Relaxed structures from a DFT study of P on In's site near the interface of Al2O3 on In-terminated InP(001)

They can include metastable forms and reference structures, such as a clean host or a free molecule. Learned potentials proposed many of the starting structures, and made any amorphous part.

A periodic cell (Al116H4In111O196P97, charge -1, net moment 1 μB), relaxed in HSE06:
524
Lattice="11.8136 11.8136 0 -11.8136 11.8136 0 0.3338 0.4991 31.6408" pbc="T T T"
In -5.379 5.695 0.024
In -5.377 17.509 0.015
O -3.963 10.819 0.082
O 7.867 10.812 0.104
In -11.301 11.947 0.07
In 0.497 11.939 0.075
In -2.821 3.051 0.152
In 2.76 3.306 0.225
In -0.321 6.313 0.179
In -2.834 14.869 0.159
In 2.735 15.123 0.233
In -0.323 18.115 0.173
In -5.753 11.849 0.407
In 6.074 11.84 0.434
In -2.91 9.224 0.873
In 8.918 9.216 0.898
In -8.879 9.1 0.985
In 2.93 9.099 0.993
P 4.518 4.74 1.566
P 4.511 16.55 1.568
P -1.522 4.648 1.698
P -4.405 13.579 1.702
P 7.42 13.583 1.705
P -1.53 16.461 1.703
P 1.545 1.711 1.817
P -4.496 7.478 1.772
P 7.317 7.474 1.773
P 1.531 13.521 1.824
P 1.362 19.237 1.842
P 1.36 7.423 1.851
P -1.196 10.764 1.856
P 10.635 10.764 1.858
P -7.261 10.64 2.037
P 4.547 10.637 2.047
In 0.015 3.199 3.182
In 3.063 6.075 3.219
In -2.854 12.116 3.208
In 8.97 12.114 3.205
In 0.004 15.011 3.191
In -5.914 15.078 3.152
In 5.901 15.078 3.152
In 3.061 17.893 3.219
In -2.961 6.094 3.257
In 0.035 9.115 3.317
In -2.967 17.904 3.263
In 0.043 20.925 3.319
In -5.835 8.992 3.361
In 5.977 8.985 3.362
In -8.838 12.144 3.381
In 2.969 12.146 3.386
P -1.443 1.779 4.74
P -4.432 4.646 4.738
P 1.543 4.628 4.684
P -1.457 7.588 4.721
P -4.321 10.574 4.69
P 7.498 10.569 4.68
P -7.283 13.595 4.748
P -1.453 13.59 4.749
P 4.531 13.594 4.747
P 1.537 16.444 4.685
P -4.436 16.454 4.744
P -1.457 19.4 4.719
P -7.393 7.594 4.778
P 4.421 7.587 4.779
P -10.265 10.567 4.791
P 1.543 10.566 4.792
In 0.028 0.262 6.193
In -2.925 3.21 6.222
In 3 3.199 6.22
In -5.869 6.137 6.225
In 0.073 6.13 6.166
In 5.939 6.13 6.231
In -2.892 9.098 6.207
In 8.92 9.094 6.204
In -5.82 12.047 6.178
In 5.996 12.038 6.165
In 0.024 12.073 6.199
In -2.933 15.021 6.235
In 2.999 15.015 6.216
In 0.068 17.945 6.171
In -8.81 9.109 6.269
In 3.001 9.103 6.266
P 1.519 1.721 7.682
P -1.419 4.683 7.67
P 4.462 4.669 7.707
P -4.39 7.639 7.678
P 1.512 7.608 7.69
P 7.422 7.634 7.678
P -7.309 10.599 7.689
P -1.433 10.583 7.683
P 4.512 10.587 7.679
P 10.381 10.584 7.673
P -4.384 13.52 7.703
P 1.521 13.533 7.68
P 7.434 13.517 7.679
P -1.425 16.497 7.676
P 4.465 16.487 7.696
P 1.508 19.429 7.688
In -2.892 6.167 9.141
In 3.015 12.06 9.144
In 5.961 15.007 9.144
In 0.045 3.201 9.161
In 2.992 6.146 9.175
In -5.853 9.115 9.176
In 0.037 9.099 9.152
In 5.952 9.096 9.179
In -8.814 12.065 9.16
In -2.901 12.05 9.181
In 8.908 12.051 9.16
In -5.863 15.01 9.17
In 0.042 15.012 9.16
In -2.9 17.98 9.151
In 2.998 17.969 9.162
In 0.032 20.92 9.152
P -1.436 1.724 10.632
P -4.378 4.69 10.601
P -7.33 7.617 10.633
P -1.424 7.625 10.637
P 1.521 10.584 10.602
P 7.434 10.577 10.638
P -7.35 13.549 10.639
P -1.42 13.532 10.646
P 4.484 13.545 10.617
P -4.38 16.507 10.625
P 1.509 16.511 10.627
P -1.426 19.443 10.638
P 1.495 22.409 10.62
P 1.501 4.695 10.65
P 4.485 7.595 10.655
P -4.382 10.583 10.658
In -2.9 3.236 12.087
In 2.985 3.218 12.106
In -5.83 6.154 12.12
In -2.902 9.09 12.12
In 2.956 9.073 12.066
In 8.898 9.088 12.111
In 0.067 12.048 12.124
In -5.849 12.098 12.118
In 5.977 12.09 12.096
In 11.829 12.053 12.131
In -2.893 15.045 12.1
In 3.012 15.044 12.071
In 0.048 17.975 12.137
In 2.964 20.903 12.06
In 5.969 6.129 12.164
In 0.032 6.16 12.156
P -7.372 10.569 13.478
P 4.46 10.555 13.467
P 1.541 13.593 13.539
P 1.452 1.801 13.568
P 4.488 4.619 13.636
P -1.457 4.684 13.629
P -4.334 7.588 13.608
P 7.485 7.594 13.63
P 1.497 7.659 13.629
P -1.429 10.566 13.572
P 10.337 10.565 13.605
P -4.357 13.591 13.573
P 7.446 13.598 13.56
P -1.406 16.481 13.608
P 4.48 16.496 13.573
P 1.513 19.471 13.608
In -8.872 12.048 14.885
In 3.028 12.065 14.913
In 2.985 6.131 15.033
In -5.77 9.227 14.951
In 5.973 9.171 14.957
In -2.879 12.085 15.045
In -0.069 9.063 15.136
In 8.895 12.117 15.053
In 0.081 15.018 15.106
In 5.938 15.022 15.07
In 3.02 17.984 15.052
In -0.048 20.86 15.106
In -0.025 3.215 15.15
In -2.892 6.123 15.187
In -5.799 14.991 15.155
In -2.855 17.908 15.153
P 4.59 7.59 16.431
P -7.219 7.661 16.421
P 1.402 10.764 16.382
P -4.611 10.91 16.393
P 4.642 13.301 16.443
P 1.379 22.55 16.392
P 7.258 10.775 16.457
P -7.355 13.345 16.471
P -1.358 13.519 16.549
P 1.446 4.792 16.569
P 10.37 13.48 16.642
P 1.586 16.521 16.557
P -4.321 16.421 16.66
P 7.39 16.436 16.652
P -1.324 19.29 16.713
P -1.428 7.558 16.768
In 2.934 9.109 17.435
In 8.797 9.123 17.526
In -3.166 9.257 17.544
In 3.003 21.018 17.527
In 2.897 3.068 17.646
In 3.046 14.762 17.658
In 6.322 6.442 17.935
In -5.562 6.493 17.98
P -6.875 11.912 18.131
In 0.266 12.32 18.147
In 8.789 14.813 18.15
In 0.288 0.439 18.167
In -2.708 14.969 18.194
O 1.458 7.957 18.37
In 0.45 17.947 18.416
O 1.496 19.732 18.366
In 0.32 6.24 18.468
In 6.027 12.166 18.454
O 7.277 8.115 18.587
O -4.641 8.189 18.604
O 1.455 2.04 18.779
O 1.504 13.865 18.779
H -1.774 16.321 18.823
O 7.747 13.217 19.147
O -7.458 15.12 19.116
O -3.51 13.457 19.182
O 4.42 15.119 19.171
H -2.236 4.043 19.281
O 2.69 10.122 19.305
O -9.271 10.139 19.383
O -3.259 10.22 19.436
O 8.601 10.223 19.351
O 3.359 5.976 19.65
O -7.597 12.393 19.552
Al 1.299 9.02 19.747
O 3.402 17.805 19.693
O 5.624 10.25 19.812
O 4.306 12.482 19.758
Al 1.244 20.722 19.779
O 0.652 4.598 19.889
Al 7.116 9.287 19.915
O 0.736 16.427 19.916
O -5.77 17.621 19.934
Al 4.571 4.808 19.97
Al -4.784 9.306 19.997
O -0.403 9.348 20.027
Al 4.597 16.619 20.018
O 6.075 17.614 19.976
O -0.45 21.138 20.014
O -0.292 11.786 20.061
O 11.478 11.781 20.076
Al 1.07 2.921 20.243
O -6.391 9.953 20.191
Al 1.118 14.741 20.245
Al 10.061 10.636 20.327
Al -1.751 10.662 20.335
Al 3.965 10.833 20.323
Al -7.929 10.682 20.424
O -0.163 6.93 20.616
O -0.09 18.775 20.641
Al -7.409 14.063 20.67
Al 4.352 14.028 20.754
Al -3.774 13.253 20.87
O -0.448 2.457 21.014
Al 7.925 13.216 20.961
O -5.548 13.974 21.011
O -0.407 14.285 21.014
Al 3.04 6.786 21.117
O 2.223 8.307 21.096
O 6.219 13.967 21.137
O 2.238 20.115 21.14
O 2.563 2.902 21.215
O 2.583 14.73 21.244
Al 3.09 18.614 21.164
O 9.486 12.246 21.34
Al 0.384 5.485 21.379
O -4.609 8.164 21.406
O 7.11 8.21 21.375
O -2.245 12.244 21.381
Al 0.445 17.322 21.393
Al -5.619 6.694 21.547
Al 6.157 6.685 21.511
Al -0.873 8.346 21.515
O -7.085 15.787 21.542
Al -0.91 20.135 21.51
O 4.738 15.807 21.604
O -2.312 21.349 21.619
O -2.242 9.567 21.663
O -3.279 14.902 21.726
O 8.493 14.854 21.702
Al -0.447 12.593 21.784
Al 11.323 12.587 21.778
O -8.755 10.63 22.048
O 3.153 10.627 21.986
Al -1.601 3.244 22.141
O 2.059 5.629 22.104
O 4.496 6.883 22.116
O 7.269 11.933 22.145
O -4.475 11.957 22.072
O -7.529 12.876 22.144
Al -1.557 15.068 22.15
Al -5.099 15.447 22.063
Al 6.656 15.465 22.138
O 2.103 17.451 22.149
O 4.534 18.702 22.169
O 4.247 12.952 22.348
O -0.939 4.875 22.401
O -0.888 16.702 22.397
O -10.626 12.719 22.528
O 1.222 12.708 22.55
O -4.924 17.222 22.513
Al 3.017 4.059 22.562
Al 2.133 9.236 22.623
Al 3.04 15.875 22.603
O 6.892 17.223 22.57
O -2.016 19.173 22.63
O -1.964 7.383 22.658
Al 8.407 8.544 22.682
Al -3.359 8.555 22.698
O 0.324 9.035 22.699
Al -5.853 12.836 22.698
O 0.268 20.834 22.7
Al 2.079 21.033 22.672
Al 5.92 12.86 22.816
Al -8.987 12.181 22.92
Al -2.865 11.493 22.996
Al 8.91 11.485 23.009
Al 2.826 12.111 23.004
O 10.807 11.44 23.206
O -0.963 11.471 23.26
O -0.896 2.296 23.462
O -0.858 14.124 23.47
O -5.372 14.438 23.488
O 6.463 14.457 23.581
Al -1.594 17.815 23.64
O 1.555 3.712 23.744
Al -1.61 6.007 23.658
O 4.096 4.732 23.83
O 2.853 8.079 23.781
O 1.585 15.521 23.776
O 2.84 19.883 23.812
Al 0.962 2.033 23.93
Al 3.767 6.538 23.936
O 8.488 9.949 23.867
O -3.315 9.972 23.877
O 4.115 16.543 23.886
O -4.237 7.686 24.048
O 7.54 7.671 24.025
Al -0.062 10.203 23.995
Al 0.993 13.838 23.96
Al 3.79 18.355 23.974
Al -0.107 22.004 23.999
O -3.026 12.909 24.141
O 1.77 10.308 24.243
O 8.778 12.888 24.167
Al -4.58 17.773 24.201
Al -4.619 5.994 24.258
O 1.692 22.077 24.291
O -2.908 16.97 24.431
O -2.921 5.175 24.464
O -5.71 12.215 24.511
O -9.019 13.067 24.462
O -0.139 6.334 24.608
O 6.103 12.218 24.594
O 2.755 13.018 24.552
O -0.14 18.156 24.611
Al -4.544 13.532 24.731
Al 7.279 13.521 24.805
Al 1.133 5.076 24.864
O 5.229 6.784 24.885
Al 1.142 16.895 24.877
O 5.267 18.628 24.896
Al -1.571 13.431 25.093
Al 10.233 13.434 25.11
Al 2.369 8.941 25.249
Al -3.68 8.944 25.3
Al 8.125 8.927 25.299
Al 2.342 20.74 25.279
O 0.215 1.396 25.397
O 2.575 5.911 25.378
O -0.844 9.543 25.426
O 0.216 13.242 25.428
Al -6.838 16.447 25.373
Al 4.99 16.382 25.41
O -5.08 16.557 25.381
O 6.736 16.562 25.434
O 2.576 17.735 25.407
O -0.882 21.35 25.436
O 6.313 9.541 25.598
O -5.499 9.556 25.602
O -2.4 7.575 25.773
O -2.428 19.374 25.762
Al -3.351 4.113 25.915
Al -0.487 7.745 25.883
Al -3.359 15.914 25.897
Al -0.502 19.554 25.893
O -1.655 3.298 25.995
Al -5.777 11.249 26.005
Al -8.154 13.239 26.012
O -1.669 15.109 25.997
Al 5.366 8.129 26.053
Al -6.447 8.152 26.071
Al 6.043 11.224 26.069
Al 3.656 13.204 26.069
O -7.265 14.824 26.101
O 4.563 14.781 26.145
O -4.062 14.282 26.196
O 7.778 14.291 26.247
O 0.995 4.264 26.448
O 1.215 8.291 26.383
O 3.695 8.727 26.368
O 1.192 20.092 26.417
O 3.682 20.538 26.387
O -2.12 12.263 26.486
O 9.694 12.266 26.507
O 0.989 16.085 26.462
O -7.277 11.844 26.69
O 4.54 11.815 26.755
O -3.253 9.707 26.904
O 8.547 9.705 26.901
Al -1.578 10.506 26.882
Al 10.225 10.502 26.896
Al 0.718 0.956 26.984
O 4.459 5.339 27.03
Al 0.719 12.779 27.005
O 4.463 17.131 27.04
Al 2.579 5.074 27.133
Al -0.435 3.575 27.247
O -0.747 6.52 27.213
Al -2.51 6.629 27.249
O 0.216 11.167 27.248
Al -0.446 15.384 27.245
Al 2.578 16.884 27.152
O -0.772 18.33 27.215
Al -2.535 18.438 27.246
O 0.216 22.974 27.248
O 6.518 7.444 27.264
O -5.291 7.451 27.273
O 2.359 13.238 27.316
O -9.455 13.251 27.26
O -4.92 12.066 27.38
O 6.904 12.071 27.419
O -3.226 16.847 27.434
O -3.198 5.036 27.454
Al -3.435 13.09 27.559
Al 8.389 13.095 27.601
Al 2.567 8.073 27.752
Al 2.562 19.876 27.772
Al -7.04 15.46 27.866
Al 4.776 15.45 27.903
O -0.295 1.978 28.044
O 1.901 6.41 28.109
O -0.305 13.794 28.058
O 1.894 18.215 28.132
Al 5.512 6.321 28.286
Al -4.171 8.844 28.259
Al 7.631 8.847 28.26
Al 5.52 18.13 28.287
O 3.034 3.78 28.352
O -1.017 9.411 28.42
O 3.034 15.591 28.377
O -1.029 21.231 28.428
Al -6.456 12.175 28.495
Al 5.358 12.168 28.539
Al 0.252 6.118 28.568
O 4.119 7.545 28.561
O -6.963 13.887 28.591
O 4.855 13.883 28.639
O -5.699 16.433 28.648
Al 0.236 17.927 28.565
O 4.123 19.349 28.567
O -2.99 7.459 28.672
O -5.72 9.672 28.667
O 6.078 9.675 28.655
O -3.307 14.479 28.721
O 6.127 16.43 28.658
O -3.003 19.274 28.67
O -0.156 4.414 28.824
Al 0.383 10.361 28.777
O 8.529 14.485 28.763
O -0.177 16.226 28.826
Al 0.384 22.169 28.778
O 1.975 9.521 28.856
Al -8.779 13.728 28.898
Al 3.035 13.728 28.944
Al -3.976 16.052 28.905
Al 7.853 16.06 28.921
O 1.972 21.327 28.867
O -2.639 12.123 29.029
O 9.19 12.126 29.052
O -8.15 11.933 29.286
O 3.666 11.939 29.34
Al -1.187 13.021 29.417
Al 10.649 13.024 29.419
Al -6.656 8.543 29.583
Al 5.148 8.548 29.581
Al -1.814 8.392 29.675
Al -1.824 20.202 29.677
O -0.35 7.095 29.823
O -3.338 9.537 29.76
O 8.463 9.536 29.76
O -0.364 18.907 29.819
O -0.053 11.699 29.91
O -0.038 23.512 29.909
O -5.732 7.071 29.96
O 6.077 7.077 29.954
Al -8.802 10.504 29.955
Al 3.001 10.498 29.967
Al -3.817 11.196 29.962
Al 8.013 11.198 29.986
O -5.402 12.045 29.998
O 6.423 12.033 30.028
O 1.727 2.132 30.124
Al 0.565 3.477 30.173
O 1.709 13.948 30.15
Al 0.54 15.289 30.177
O -3.718 4.817 30.635
O -3.727 16.621 30.622
O -0.916 2.479 30.724
O -7.661 9.376 30.713
O 4.146 9.371 30.72
O -0.943 14.292 30.724
H -7.536 14.832 30.86
H 4.251 14.843 30.861
O 1.282 4.713 31.201
O 1.254 16.529 31.205
O -1.447 8.44 31.428
O 2.098 10.838 31.429
O -9.689 10.858 31.423
O -1.455 20.248 31.43
